Relaxed structures: amorphous SiO2/HfO2 with an oxide layer of 75% Ag and 25% Eu

Each slab has the added oxide between SiO2 below and HfO2 above. Learned potentials melted, quenched and relaxed it. DFT then relaxed only its middle, for up to 12 steps.

A slab (Ag6Eu2Hf24O102Si24), relaxed in r2SCAN:
158
Lattice="10.5 0 0 0 10.5 0 0 0 29" pbc="T T F"
O 9.98 6.447 5.394
O 8.835 9.25 5.415
O 1.002 4.284 5.741
O 8.344 1.584 5.822
Si 9.176 7.733 6.033
O 8.813 4.104 6.136
O 4.013 0.08 6.196
O 3.7 4.014 6.158
Si 10.143 5.045 6.235
O 7.734 7.048 6.225
O 5.351 8.254 6.189
Si 8.335 0.041 6.344
O 2.123 1.965 6.261
O 6.27 3.27 6.406
Si 2.203 3.553 6.566
O 1.362 9.98 6.62
Si 7.845 2.907 6.657
O 6.756 10.362 6.683
Si 2.582 0.539 6.848
O 5.545 5.747 6.776
Si 5.262 9.753 6.812
Si 6.294 7.138 6.906
Si 5.084 4.227 6.974
O 10.095 8.07 7.33
O 9.394 0.018 7.599
Si 0.196 9.522 7.685
O 10.331 5.324 7.837
O 1.98 3.914 8.154
O 7.871 2.614 8.272
O 2.798 0.661 8.448
O 4.989 9.603 8.399
O 4.756 4.007 8.544
O 6.611 7.559 8.453
Si 0.583 4.335 8.884
O 10.26 2.956 9.057
O 2.993 8.435 9.109
O 0.914 9.46 9.134
Si 5.935 8.656 9.458
Si 2.416 9.922 9.465
Si 8.759 2.797 9.56
O 4.029 6.087 9.552
Si 4.585 4.653 10.008
O 0.818 5.254 10.173
Si 3.53 7.439 10.231
O 8.471 1.491 10.44
O 8.432 4.114 10.42
O 7.19 9.078 10.431
O 4.931 8.159 10.667
O 5.971 4.703 10.846
O 2.441 10.233 11.018
O 3.54 4.044 11.092
O 2.413 7.088 11.326
Si 1.107 6.12 11.515
Si 7.339 4.276 11.613
O 6.182 0.445 11.806
Si 7.563 1.324 11.76
Ag 0.252 10.099 11.922
Si 7.059 9.53 12.012
Ag 2.805 1.286 12.221
O 10.426 6.902 12.223
O 7.218 2.781 12.316
O 8.433 0.021 12.394
Si 3.037 4.314 12.641
O 1.522 4.915 12.58
O 7.849 5.249 12.74
O 6.828 8.593 13.247
Ag 6.045 6.505 13.337
O 3.131 2.905 13.398
O 3.911 5.452 13.414
Eu 9.702 5.573 13.909
Ag 9.486 1.2 14.403
O 10.34 3.137 14.421
Ag 1.555 0.291 14.468
O 3.72 7.776 14.678
Si 3.728 6.131 14.949
O 8.569 6.824 15.276
Ag 3.297 2.572 15.447
O 2.343 5.62 15.59
Eu 7.335 8.69 15.633
O 5.101 5.719 15.697
O 8.55 10.471 15.784
Si 10.317 3.34 16.037
Si 3.848 8.78 15.981
O 5.172 9.72 15.982
O 10.055 4.94 16.124
O 2.553 9.797 16.13
O 9.333 2.455 16.909
O 1.202 3.288 16.919
Hf 8.849 6.229 17.225
O 3.844 7.655 17.196
O 3.722 1.926 17.401
O 7.317 4.815 17.45
O 6.897 7.269 17.409
Hf 1.706 5.292 17.548
O 9.036 8.398 17.458
O 7.035 1.914 17.612
Hf 8.745 0.503 17.739
Hf 5.531 5.758 17.723
O 0.329 6.739 17.652
Hf 5.423 0.736 17.776
Hf 2.216 0.39 17.949
O 0.293 0.756 17.86
O 3.653 4.923 17.861
O 6.911 9.922 18.004
O 4.046 9.977 18.58
Hf 7.501 3.374 18.923
O 9.377 4.28 18.856
O 1.718 9.25 18.914
Hf 0.19 2.772 18.968
Hf 0.006 8.206 19.036
Hf 3.732 3.256 19.129
Hf 3.499 8.123 19.134
Hf 7.45 8.345 19.097
O 1.769 4.095 19.205
O 5.598 4.207 19.162
O 5.375 7.12 19.45
O 2.089 1.662 19.515
O 5.233 1.658 19.54
O 8.883 1.798 19.489
O 1.998 6.838 19.516
O 8.845 6.89 19.509
O 9.041 9.625 19.475
O 0.174 2.867 21.153
O 3.672 2.866 21.157
O 7.177 2.87 21.159
O 0.178 8.117 21.166
O 3.687 8.12 21.164
O 7.183 8.121 21.169
O 0.179 0.343 21.348
O 3.678 0.344 21.354
O 7.179 0.347 21.36
O 0.178 5.596 21.352
O 3.678 5.596 21.351
O 7.178 5.597 21.359
Hf 1.927 1.461 21.638
Hf 5.427 1.462 21.645
Hf 8.93 1.462 21.641
Hf 1.929 6.712 21.646
Hf 5.43 6.713 21.651
Hf 8.93 6.715 21.651
Hf 0.176 4.125 22.736
Hf 3.675 4.126 22.738
Hf 7.177 4.127 22.743
Hf 0.18 9.38 22.744
Hf 3.68 9.378 22.746
Hf 7.18 9.379 22.75
O 1.925 2.837 23.107
O 5.426 2.836 23.112
O 8.927 2.838 23.11
O 1.932 8.087 23.115
O 5.43 8.089 23.12
O 8.93 8.088 23.123
O 1.927 0.029 23.169
O 5.427 0.029 23.174
O 8.933 0.03 23.171
O 1.927 5.276 23.167
O 5.424 5.276 23.174
O 8.929 5.277 23.171

A slab (Ag6Eu2Hf24O102Si24), relaxed in r2SCAN:
158
Lattice="10.5 0 0 0 10.5 0 0 0 29" pbc="T T F"
O 6.786 10.088 5.433
O 9.535 0.22 5.638
O 4.285 0.281 5.626
O 1.712 0.873 5.561
O 4.627 8.132 5.692
O 4.343 5.45 5.939
O 7.779 2.079 5.992
O 3.583 2.873 5.985
O 2.183 6.984 6.007
Si 5.308 9.598 6.043
Si 8.001 0.454 6.171
Si 3.167 1.306 6.193
O 9.868 6.897 6.317
Si 0.483 0.132 6.373
Si 3.774 6.914 6.404
O 8.024 4.979 6.584
O 0.832 9.074 6.646
Si 4.42 4.039 6.767
Si 0.841 7.464 6.795
Si 7.532 3.424 6.916
O 5.934 3.531 6.974
Si 8.569 6.41 7.206
O 7.524 7.674 7.448
O 5.565 9.463 7.64
O 7.997 10.326 7.7
O 0.487 0.898 7.819
O 3.092 1.121 7.799
O 3.866 6.94 8.048
Si 7.041 9.083 8.202
O 8.294 2.97 8.267
O 3.903 4.361 8.282
O 1.005 6.893 8.319
O 9.058 6.115 8.717
Si 1.804 0.98 8.764
Si 3.947 5.738 9.155
Si 10.322 6.828 9.464
O 2.02 10.084 9.541
O 1.758 2.2 9.827
Si 8.494 2.633 9.796
O 6.747 8.838 9.755
O 5.371 5.586 10.048
O 10.037 8.322 10.127
O 9.599 1.525 10.252
O 2.833 5.679 10.344
O 7.176 2.093 10.484
O 5.409 0.418 10.643
O 8.902 4.005 10.569
O 0.195 5.926 10.737
O 4.038 8.852 10.814
Si 5.645 9.326 10.881
Si 2.731 9.792 10.968
O 5.032 3.139 11.11
Si 5.887 1.756 11.405
Si 2.061 2.088 11.416
Si 5.512 4.665 11.408
O 3.01 0.779 11.645
Si 10.415 8.857 11.638
O 1.523 9.079 11.801
Si 9.743 1.328 11.868
Si 2.819 5.105 11.881
O 2.521 3.512 11.976
Si 8.51 4.02 12.135
O 9.585 10.203 12.114
O 6.964 4.601 12.197
O 0.743 1.724 12.288
Si 0.123 6.097 12.348
O 6.26 8.854 12.255
O 4.36 5.265 12.446
O 8.808 2.459 12.654
O 10.104 7.615 12.67
O 1.67 5.818 12.786
O 9.524 5.03 12.928
O 6.051 1.542 12.977
Eu 6.101 9.694 14.236
O 4.125 0.042 14.504
Ag 2.152 0.773 14.573
Ag 5.887 6.001 14.785
Ag 0.011 9.26 14.878
Eu 5.081 2.205 15.013
Ag 2.997 8.741 15.079
O 6.325 7.942 15.514
O 0.325 0.963 15.595
Ag 8.725 1.012 15.561
O 6.627 0.831 15.73
Ag 8.476 3.895 15.738
O 6.114 4.086 15.745
O 1.285 7.64 15.658
O 4.607 1.926 17.162
O 9.861 2.994 17.255
O 7.636 6.017 17.415
O 10.315 9.386 17.443
O 2.302 9.697 17.448
Hf 0.903 0.701 17.534
O 1.979 2.53 17.514
O 2.283 5.8 17.515
O 10.3 5.975 17.463
Hf 6.512 7.833 17.491
O 7.626 9.588 17.502
Hf 1.049 7.657 17.59
O 7.162 2.572 17.783
Hf 6.294 4.483 17.773
Hf 6.211 0.686 17.88
Hf 0.856 4.265 17.921
O 5.108 9.258 17.896
O 5.156 6.386 18.018
Hf 3.526 2.397 18.887
O 4.681 4.086 18.895
O 9.983 0.895 18.953
Hf 8.785 2.591 19
Hf 3.527 5.836 19.016
Hf 8.951 6.079 19.031
Hf 8.977 9.504 18.994
Hf 3.512 9.671 19.025
O 10.116 7.748 19.26
O 2.572 7.758 19.314
O 2.206 0.773 19.446
O 4.765 0.809 19.354
O 10.034 4.283 19.42
O 7.535 7.772 19.408
O 7.534 0.735 19.489
O 2.239 4.204 19.504
O 7.5 4.397 19.464
O 3.431 2.524 21.121
O 8.682 2.52 21.118
O 3.432 6.023 21.12
O 8.681 6.019 21.118
O 3.431 9.521 21.12
O 8.681 9.519 21.119
O 0.903 2.52 21.317
O 6.154 2.519 21.315
O 0.903 6.022 21.315
O 6.152 6.019 21.314
O 0.903 9.522 21.316
O 6.152 9.52 21.314
Hf 2.015 0.771 21.604
Hf 7.266 0.77 21.6
Hf 2.016 4.273 21.604
Hf 7.267 4.27 21.601
Hf 2.017 7.772 21.603
Hf 7.266 7.771 21.601
Hf 4.681 2.52 22.706
Hf 9.929 2.519 22.704
Hf 4.679 6.019 22.704
Hf 9.928 6.019 22.704
Hf 4.68 9.519 22.705
Hf 9.93 9.519 22.705
O 0.574 0.769 23.128
O 3.382 0.773 23.078
O 5.824 0.77 23.127
O 8.631 0.773 23.076
O 0.573 4.27 23.126
O 3.382 4.277 23.08
O 5.824 4.269 23.126
O 8.632 4.271 23.077
O 0.574 7.77 23.128
O 3.383 7.773 23.079
O 5.825 7.769 23.124
O 8.632 7.771 23.076

A slab (Ag6Eu2Hf24O102Si24), relaxed in r2SCAN:
158
Lattice="10.5 0 0 0 10.5 0 0 0 29" pbc="T T F"
O 10.209 9.089 5.436
O 7.659 10.104 5.426
O 9.969 1.146 5.523
O 5.818 1.536 5.54
O 5.078 9.391 5.501
O 4.571 6.675 5.617
O 2.568 8.235 5.636
O 1.618 2.688 5.786
Si 6.171 0 6.002
O 4.926 4.071 5.987
O 2.42 5.132 6.027
Si 9.177 10.267 5.956
Si 4.148 8.184 6.09
Si 1.2 8.951 6.15
O 7.561 3.459 6.175
O 1.77 10.483 6.162
Si 0.911 1.338 6.292
Si 6.017 2.934 6.38
Si 4.015 5.354 6.405
Si 1.333 4.062 6.621
O 10.188 4.301 6.627
Si 8.727 3.839 7.265
O 0.701 8.116 7.454
O 6.209 0.022 7.632
O 9.097 10.41 7.596
O 4.386 8.223 7.713
O 0.667 1.459 7.892
O 5.759 2.565 7.951
O 4.184 5.686 8.014
O 1.819 3.884 8.142
O 8.077 5.046 8.126
O 8.884 2.545 8.238
Si 9.695 1.157 8.482
Si 5.887 1.155 8.742
Si 4.749 7.035 8.773
O 6.361 6.863 8.983
Si 0.97 7.788 8.989
O 1.225 6.194 9.204
Si 2.063 4.86 9.379
Si 7.265 5.552 9.515
O 2.198 8.636 9.603
O 4.599 0.973 9.715
O 7.183 1.189 9.706
O 10.119 8.338 9.717
O 10.031 0.559 9.964
O 6.437 4.343 10.103
O 3.87 6.813 10.137
O 2.372 4.191 10.747
O 8.19 6.215 10.699
O 4.61 9.087 10.66
Si 9.738 9.588 10.683
Ag 4.553 4.079 10.805
Si 3.254 8.192 10.78
Si 4.652 0.132 11.121
O 8.176 9.792 11.107
Si 7.488 0.774 11.239
Ag 1.715 2.182 11.511
O 6.034 0.458 11.915
O 8.226 1.94 12.024
O 3.461 0.398 12.148
O 0.012 9.349 12.066
O 2.597 8.172 12.196
Si 8.125 6.128 12.348
O 8.391 4.561 12.685
O 9.371 7.072 12.899
O 6.736 6.601 13.056
Ag 4.112 2.281 13.166
Si 8.611 3.051 13.183
O 1.349 0.874 13.348
O 10.206 2.88 13.385
Si 9.896 8.545 13.407
Ag 6.685 8.965 13.359
Hf 2.389 9.623 13.634
O 8.752 9.38 14.115
Si 0.787 2.08 14.283
O 0.801 8.52 14.274
O 4.191 8.792 14.262
O 7.816 2.729 14.527
O 1.977 3.144 14.585
O 4.731 3.738 14.608
Eu 5.477 6.567 14.972
O 5.758 1.018 15.114
Ag 1.898 7.024 15.386
O 2.803 0.061 15.615
O 0.218 1.412 15.634
Hf 6.234 2.907 15.72
Hf 4.853 9.979 15.748
Ag 8.571 0.092 15.949
O 6.681 4.97 15.926
Hf 3.19 3.869 15.978
O 3.548 5.789 16.008
O 6.272 8.466 16.04
Hf 1.499 0.8 17.047
O 4.512 2.833 17.047
O 1.825 2.855 17.324
O 0.108 10.032 17.54
O 1.431 7.324 17.657
O 5.237 10.06 17.71
O 6.833 3.067 17.754
Hf 7.185 5.033 17.828
O 9.021 5.323 17.773
O 5.936 6.688 17.952
Hf 6.891 8.752 18.06
O 2.58 9.914 18.244
O 7.959 10.482 18.218
Si 2.003 8.437 18.639
O 8.686 8.188 18.928
Hf 5.134 2.923 19.047
Eu 10.28 6.479 19.003
O 3.596 4.525 19.053
Hf 9.605 10.003 19.192
O 3.444 1.693 19.29
Hf 1.853 3.054 19.302
Hf 4.54 6.288 19.331
O 3.373 7.941 19.378
Hf 4.326 10.294 19.421
O 0.713 1.387 19.562
O 6.071 4.777 19.698
O 5.839 1.208 19.795
O 0.917 4.722 19.794
O 0.789 8.567 19.757
O 5.87 8.559 19.769
O 4.718 3.068 21.388
O 9.968 3.066 21.384
O 4.721 6.567 21.387
O 9.973 6.569 21.387
O 4.721 10.07 21.389
O 9.971 10.071 21.387
O 1.996 3.068 21.586
O 7.247 3.067 21.584
O 2 6.566 21.585
O 7.249 6.568 21.582
O 1.999 10.068 21.585
O 7.248 10.068 21.591
Hf 0.885 1.317 21.87
Hf 6.136 1.317 21.873
Hf 0.886 4.818 21.871
Hf 6.135 4.817 21.87
Hf 0.888 8.317 21.87
Hf 6.137 8.317 21.872
Hf 3.471 3.067 22.975
Hf 8.722 3.066 22.971
Hf 3.473 6.566 22.974
Hf 8.722 6.566 22.972
Hf 3.473 10.068 22.974
Hf 8.725 10.066 22.975
O 4.769 1.319 23.346
O 10.021 1.318 23.344
O 4.769 4.816 23.344
O 10.018 4.817 23.342
O 4.77 8.316 23.345
O 10.02 8.319 23.343
O 2.328 1.318 23.397
O 7.579 1.319 23.399
O 2.326 4.818 23.399
O 7.577 4.817 23.395
O 2.329 8.318 23.396
O 7.579 8.315 23.398

A slab (Ag6Eu2Hf24O102Si24), relaxed in r2SCAN:
158
Lattice="10.5 0 0 0 10.5 0 0 0 29" pbc="T T F"
O 7.376 3.233 5.144
O 6.539 0.26 5.552
Si 7.037 1.801 5.929
O 9.09 5.178 6.044
O 6.461 5.6 6.098
Si 7.638 4.477 6.185
O 8.537 1.467 6.457
O 10.352 9.984 6.513
O 4.227 7.091 6.558
O 6.605 8.215 6.616
O 0.634 2.072 6.737
O 5.668 2.308 6.669
O 10.481 7.232 6.772
Si 6.073 9.755 6.768
Si 5.798 6.813 6.927
O 4.453 9.65 6.905
Si 9.944 0.983 7.043
O 2.06 8.692 7.039
O 3.15 3.108 7.134
O 0.946 4.693 7.146
Si 10.15 5.696 7.169
Si 0.469 8.68 7.289
Si 3.575 8.362 7.375
Si 1.544 3.213 7.475
O 7.687 3.846 7.683
Si 4.573 2.698 7.795
O 6.627 10.364 8.184
O 5.784 6.479 8.534
O 9.738 0.863 8.644
O 5.279 3.87 8.709
O 9.519 5.755 8.663
O 4.537 1.378 8.751
O 0.088 8.867 8.871
O 3.736 7.984 8.964
O 1.504 2.949 9.063
Si 6.876 3.673 9.067
Si 5.978 0.838 9.316
O 6.957 2.121 9.586
Si 10.307 10.252 9.645
Si 4.891 7.088 9.779
O 1.242 0.385 10.104
O 7.529 4.803 10.054
Si 8.982 5.624 10.171
Si 1.22 1.998 10.348
O 5.465 0.093 10.674
O 4.147 6.052 10.728
O 5.983 7.892 10.723
O 9.18 9.885 10.739
O 9.027 7.137 10.755
O 10.267 2.259 10.945
Ag 3.551 4.103 10.937
O 9.871 4.78 11.205
O 2.424 2.318 11.418
Si 9.311 8.492 11.599
O 3.114 9.33 11.83
Si 9.706 3.357 12.032
Si 4.557 10.158 11.974
O 0.353 8.678 12.157
Si 6.431 8.016 12.314
O 8.194 3.001 12.371
Ag 6.857 4.724 12.576
O 7.999 8.547 12.562
O 4.184 1.018 12.789
Si 1.745 9.341 12.791
O 5.538 9.259 12.893
Si 2.697 1.679 12.95
Ag 3.656 6.073 12.978
O 1.61 0.458 13.148
O 6.116 6.671 13.117
Ag 8.387 0.808 13.184
O 0.317 3.329 13.193
O 2.825 2.859 14.033
O 1.976 8.481 14.118
Ag 4.909 3.559 14.407
O 1.964 5.866 14.479
Hf 1.085 4.087 14.844
O 7.09 3.961 14.889
O 8.944 1.764 15.19
O 9.876 4.965 15.197
Ag 5.02 6.977 15.212
Si 1.759 7.324 15.291
Si 7.641 2.574 15.62
Hf 8.184 5.279 16.041
O 6.296 1.839 16.102
O 0.359 7.429 16.072
O 7.035 6.844 16.181
O 3.12 7.426 16.187
O 1.416 3.07 16.506
O 8.16 3.327 17.072
Eu 10.191 1.874 17.508
Eu 3.141 1.859 17.735
O 1.447 0.585 17.806
O 8.344 0.644 17.928
O 8.706 5.803 17.909
O 5.059 8.459 17.937
O 5.043 0.77 18.013
O 1.56 5.923 18.009
O 5.02 5.918 17.961
O 8.581 8.349 17.977
Hf 10.409 7.367 18.141
O 1.603 8.465 18.086
Hf 6.748 1.77 18.169
Hf 6.763 7.369 18.194
Hf 3.305 7.351 18.253
O 3.284 3.639 19.045
O 10.274 3.554 19.109
O 6.663 3.541 19.207
Hf 8.58 4.641 19.499
Hf 1.498 4.684 19.465
Hf 4.977 4.745 19.492
Hf 8.602 9.83 19.482
Hf 1.514 9.944 19.488
Hf 5.005 9.875 19.492
O 10.31 8.717 19.717
O 6.79 8.805 19.693
O 3.33 8.762 19.759
O 10.249 0.746 19.896
O 3.204 0.803 19.891
O 6.839 6.029 19.871
O 10.249 5.995 19.916
O 6.758 0.816 19.963
O 3.285 6.026 19.957
O 1.526 4.879 21.566
O 5.02 4.88 21.565
O 8.523 4.884 21.56
O 1.52 10.13 21.563
O 5.029 10.132 21.561
O 8.519 10.132 21.563
O 8.523 2.16 21.748
O 1.522 2.155 21.763
O 5.025 2.155 21.757
O 1.525 7.405 21.759
O 5.023 7.407 21.755
O 8.522 7.408 21.756
Hf 3.272 1.043 22.046
Hf 6.775 1.04 22.046
Hf 10.27 1.042 22.047
Hf 6.772 6.292 22.046
Hf 10.273 6.294 22.046
Hf 3.274 6.29 22.051
Hf 5.025 3.625 23.148
Hf 8.523 3.626 23.142
Hf 1.523 8.877 23.146
Hf 5.024 8.876 23.146
Hf 8.522 8.877 23.147
Hf 1.523 3.628 23.15
O 3.272 4.918 23.524
O 6.771 4.917 23.516
O 10.271 4.92 23.517
O 3.273 10.169 23.515
O 6.772 10.169 23.521
O 10.268 10.17 23.518
O 3.275 2.477 23.574
O 6.777 2.475 23.571
O 10.268 2.479 23.573
O 3.275 7.729 23.574
O 6.771 7.726 23.573
O 10.273 7.728 23.572

A slab (Ag6Eu2Hf24O102Si24), relaxed in r2SCAN:
158
Lattice="10.5 0 0 0 10.5 0 0 0 29" pbc="T T F"
O 6.931 1.698 5.298
O 6.355 4.455 5.527
O 7.755 9.486 5.522
O 8.863 3.273 5.647
O 6.727 7.056 5.797
Si 7.271 3.165 5.942
O 9.401 7.14 5.885
Si 6.895 0.259 6.099
O 0.881 2.665 6.135
O 5.298 10.439 6.102
O 4.234 6.1 6.212
Si 8.002 7.991 6.184
Si 5.842 5.8 6.343
O 1.516 6.285 6.351
O 3.029 1.208 6.72
O 3.01 3.944 6.742
Si 10.006 3.238 6.784
Si 2.876 5.554 6.936
Si 10.464 6.344 6.891
Si 2.219 2.569 7.054
O 10.113 4.796 7.23
Si 4.367 0.51 7.305
O 7.133 3.147 7.555
O 7.339 0.576 7.658
O 8.03 8.326 7.768
O 6.109 5.636 7.93
O 9.803 2.257 8.103
O 5.075 1.674 8.208
O 10.271 7.116 8.315
O 4.183 9.731 8.267
Si 6.678 1.872 8.425
O 2.779 5.827 8.535
O 1.797 2.549 8.634
Si 8.895 7.682 8.973
Si 0.423 2.011 9.293
Si 6.213 6.366 9.384
O 5.096 7.582 9.544
O 7.797 6.715 9.661
Si 4.261 9.034 9.723
O 9.233 8.922 9.902
O 0.854 0.6 9.999
O 7.082 1.918 9.969
Si 2.614 5.493 10.111
O 2.618 9.04 10.121
O 1.075 5.089 10.337
O 5.989 5.229 10.505
O 10.353 2.897 10.553
O 3.583 4.294 10.62
O 5.03 9.922 10.79
Si 1.598 9.983 10.964
O 2.869 6.665 11.23
Si 0.253 4.239 11.414
Si 4.958 4.492 11.497
Si 9.245 9.101 11.485
Eu 6.069 1.056 11.694
O 9.382 5.088 11.732
O 0.332 9.312 11.768
Ag 8.917 1.891 11.931
O 8.246 10.278 11.954
O 5.389 3.132 12.176
O 8.642 7.737 12.196
O 2.493 0.007 12.254
O 4.705 5.601 12.718
Si 9.336 6.373 12.724
Si 3.571 6.742 12.695
O 0.975 3.812 12.79
O 3.985 8.292 12.935
O 0.359 6.831 12.993
Si 3.108 9.585 13.468
O 6.78 1.464 13.908
Ag 7.596 3.517 13.898
O 2.605 6.384 13.997
Ag 7.86 9.744 14.034
Ag 0.049 2.451 14.101
Ag 2.75 3.662 14.113
O 8.612 5.851 14.092
Si 1.269 7.301 14.242
O 1.811 8.854 14.232
O 3.999 10.47 14.452
O 9.804 0.855 15.181
Eu 5.409 1.254 15.545
O 0.334 7.123 15.546
O 4.053 3.132 15.766
Hf 9.245 5.87 15.969
O 7.883 9.767 16.228
O 0.017 4.392 16.3
Si 8.796 0.671 16.389
O 7.652 4.735 16.422
Ag 0.729 9.395 16.416
O 7.686 1.798 16.777
O 8.646 7.273 17.482
O 5.406 10.078 17.58
O 2.065 2.278 17.716
Hf 3.8 3.43 17.665
O 2.418 7.504 17.685
O 9.666 0.35 17.775
O 5.471 2.226 17.772
O 5.602 7.591 17.826
Hf 7.167 3.597 17.895
Hf 7.171 8.866 17.867
Hf 0.552 3.639 17.998
O 2.238 10.095 17.976
Hf 3.799 8.853 18.229
O 5.258 4.71 18.298
O 9.133 3.124 18.386
O 2.393 4.725 18.396
O 0.086 5.318 19.013
O 7.544 5.206 19.248
Hf 1.896 6.489 19.215
O 7.402 10.361 19.215
Hf 5.593 0.906 19.298
Hf 2.256 1.023 19.304
Hf 8.961 1.354 19.323
Hf 5.774 6.287 19.325
Hf 9.082 6.563 19.341
O 3.828 2.309 19.713
O 3.97 10.218 19.746
O 0.428 2.041 19.776
O 7.177 2.333 19.799
O 3.849 7.371 19.791
O 0.287 7.681 19.831
O 7.338 7.721 19.777
O 2.083 1.147 21.438
O 5.585 1.147 21.437
O 9.081 1.141 21.435
O 2.077 6.396 21.435
O 5.583 6.398 21.433
O 9.086 6.391 21.433
O 2.083 3.672 21.626
O 5.582 3.673 21.623
O 9.082 3.667 21.629
O 2.083 8.922 21.627
O 5.582 8.924 21.624
O 9.084 8.918 21.626
Hf 0.333 2.553 21.918
Hf 3.832 2.556 21.918
Hf 7.331 2.554 21.919
Hf 0.332 7.802 21.919
Hf 3.831 7.808 21.916
Hf 7.332 7.805 21.914
Hf 2.082 5.139 23.017
Hf 5.583 5.14 23.014
Hf 9.083 5.139 23.018
Hf 2.083 10.389 23.019
Hf 5.583 10.39 23.018
Hf 9.083 10.387 23.018
O 0.33 1.179 23.39
O 3.833 1.181 23.389
O 7.333 1.181 23.393
O 0.334 3.988 23.444
O 3.833 3.99 23.444
O 7.329 3.991 23.444
O 0.33 6.429 23.394
O 3.831 6.431 23.385
O 7.332 6.432 23.385
O 0.333 9.238 23.445
O 3.834 9.239 23.445
O 7.332 9.239 23.441

A slab (Ag6Eu2Hf24O102Si24), relaxed in r2SCAN:
158
Lattice="10.5 0 0 0 10.5 0 0 0 29" pbc="T T F"
O 0.493 5.216 5.242
O 2.573 7.153 5.43
O 10.473 7.84 5.685
O 10.097 2.412 5.845
Si 1.056 6.641 5.867
O 5.292 7.533 5.949
O 3.752 9.564 5.982
O 7.954 8.522 6.095
Si 0.107 3.94 6.234
O 7.368 5.939 6.309
Si 3.743 7.962 6.282
O 5.491 1.182 6.448
Si 6.806 7.455 6.565
Si 9.496 8.738 6.637
O 10.063 10.273 6.572
O 2.925 1.389 6.721
Si 4.159 0.345 6.874
O 1.523 3.655 6.938
O 8.011 1.134 6.982
Si 9.605 1.288 6.954
O 6.892 3.44 7.102
O 9.396 4.462 7.171
Si 7.82 4.749 7.335
Si 6.64 1.864 7.379
O 1.114 6.364 7.459
Si 2.595 2.684 7.611
O 3.295 7.754 7.846
O 3.906 3.559 7.93
O 6.683 7.696 8.177
O 9.544 8.254 8.198
O 10.08 1.79 8.448
O 5.128 5.672 8.399
O 4.412 10.347 8.41
Si 2.109 6.927 8.591
O 6.284 1.548 8.945
O 7.615 5.301 8.853
O 2.072 2.208 9.047
Si 4.027 4.717 9.051
Si 6.416 6.373 9.061
O 2.719 5.616 9.326
Si 5.356 0.391 9.631
Si 0.601 2.094 9.716
O 1.134 7.648 9.681
Si 10.031 8.007 9.693
O 6.475 9.918 10.311
O 9.78 9.36 10.446
O 4.649 4.192 10.461
O 9.042 6.982 10.48
O 6.332 6.865 10.569
O 0.368 3.433 10.659
O 4.362 0.809 10.84
O 0.532 0.935 10.798
Ag 8.77 4.269 11.044
Si 7.687 7.081 11.452
Si 10.067 10.423 11.607
Si 7.174 10.038 11.789
O 8.521 0.469 11.877
O 2.664 3.931 12.023
Si 4.258 3.993 12.038
O 7.583 8.517 12.207
Si 1.058 3.709 12.255
O 7.776 5.825 12.399
Si 4.616 0.985 12.459
O 5.005 2.608 12.571
O 0.363 5.084 12.737
O 6.067 0.238 12.761
Ag 0.682 7.473 12.799
O 0.312 9.802 12.871
O 4.866 5.114 13.022
O 0.918 2.412 13.169
Ag 7.187 2.744 13.347
O 3.456 0.584 13.444
O 9.053 3.232 14.22
Eu 9.039 5.448 14.166
Eu 1.411 0.645 14.358
Si 5.125 5.411 14.62
O 10.208 7.183 14.929
O 6.696 5.158 15.071
O 4.606 6.872 15.066
O 9.455 0.805 15.498
O 4.199 4.479 15.612
O 0.788 9.309 15.944
Hf 9.603 2.817 16.045
Si 0.554 7.691 16.194
O 1.343 2.103 16.253
O 9.105 4.846 16.303
Ag 4.345 2.424 16.361
Ag 1.762 4.393 16.431
O 1.864 6.808 16.511
Hf 9.476 9.942 16.819
O 7.764 2.736 16.863
Hf 3.872 6.466 16.929
Hf 7.245 4.885 17.11
O 5.953 6.418 17.542
O 9.987 7.855 17.514
O 5.119 0.841 17.81
O 0.009 3.363 17.989
O 10.492 0.48 18.065
O 8.025 0.087 18.201
O 5.914 3.716 18.179
O 3.382 4.998 18.227
Hf 1.493 1.849 18.326
O 3.972 7.866 18.311
Hf 6.763 1.834 18.363
O 2.43 0.097 18.802
O 8.331 5.307 18.833
O 3.093 2.48 19.319
Hf 5.689 7.483 19.323
O 7.633 7.932 19.299
Ag 2.076 8.385 19.43
Hf 4.434 4.002 19.536
Hf 9.415 7.316 19.506
Hf 4.175 0.491 19.57
Hf 9.539 3.961 19.619
Hf 9.358 0.536 19.73
O 8.246 2.277 19.7
O 0.271 2.041 20.12
O 5.498 2.093 20.113
O 0.052 5.682 20.128
O 10.293 9.129 20.076
O 5.316 9.359 20.116
O 5.402 5.699 20.184
O 4.135 0.441 21.765
O 9.386 0.438 21.76
O 4.136 3.944 21.767
O 9.387 3.939 21.756
O 4.135 7.441 21.767
O 9.384 7.438 21.757
O 1.415 0.437 21.964
O 6.665 0.437 21.951
O 1.417 3.936 21.961
O 6.666 3.937 21.952
O 1.416 7.439 21.962
O 6.662 7.435 21.959
Hf 0.303 2.187 22.246
Hf 5.551 2.187 22.242
Hf 0.303 5.687 22.242
Hf 5.548 5.685 22.25
Hf 0.302 9.186 22.245
Hf 5.551 9.187 22.244
Hf 8.136 0.435 23.343
Hf 8.139 3.934 23.341
Hf 8.139 7.434 23.343
Hf 2.89 0.437 23.352
Hf 2.888 3.937 23.353
Hf 2.888 7.437 23.354
O 4.186 2.19 23.719
O 9.434 2.19 23.717
O 4.185 5.688 23.728
O 9.434 5.684 23.714
O 4.187 9.19 23.723
O 9.435 9.183 23.717
O 1.743 2.187 23.778
O 6.992 2.185 23.765
O 1.742 5.688 23.773
O 6.993 5.683 23.771
O 1.744 9.188 23.777
O 6.994 9.188 23.766
